Relaxed crystal structures

RbNaNb2O6 (R3m), relaxed in r2SCAN:
{"group": "R3m", "cell": {"a": 5.68, "c": 14.025}, "sites": [["Rb", "3a", 0, 0, 0], ["Na", "3a", 0, 0, 0.4815], ["Nb", "3a", 0, 0, 0.2421], ["Nb", "3a", 0, 0, 0.7425], ["O", "9b", 0.1662, 0.8338, 0.3431], ["O", "9b", 0.1682, 0.8318, 0.8408]]}

Rb2TiWO6 (R3m), relaxed in r2SCAN:
{"group": "R3m", "cell": {"a": 5.685, "c": 14.085}, "sites": [["Rb", "3a", 0, 0, 0], ["Rb", "3a", 0, 0, 0.5027], ["Ti", "3a", 0, 0, 0.2682], ["W", "3a", 0, 0, 0.7574], ["O", "9b", 0.8253, 0.6506, 0.1562], ["O", "9b", 0.8318, 0.6636, 0.6619]]}

CsRbNb2O6 (R3m), relaxed in r2SCAN:
{"group": "R3m", "cell": {"a": 5.887, "c": 14.522}, "sites": [["Rb", "3a", 0, 0, 0], ["Cs", "3a", 0, 0, 0.4991], ["Nb", "3a", 0, 0, 0.2603], ["Nb", "3a", 0, 0, 0.7601], ["O", "9b", 0.8268, 0.6536, 0.1553], ["O", "9b", 0.8262, 0.6524, 0.656]]}
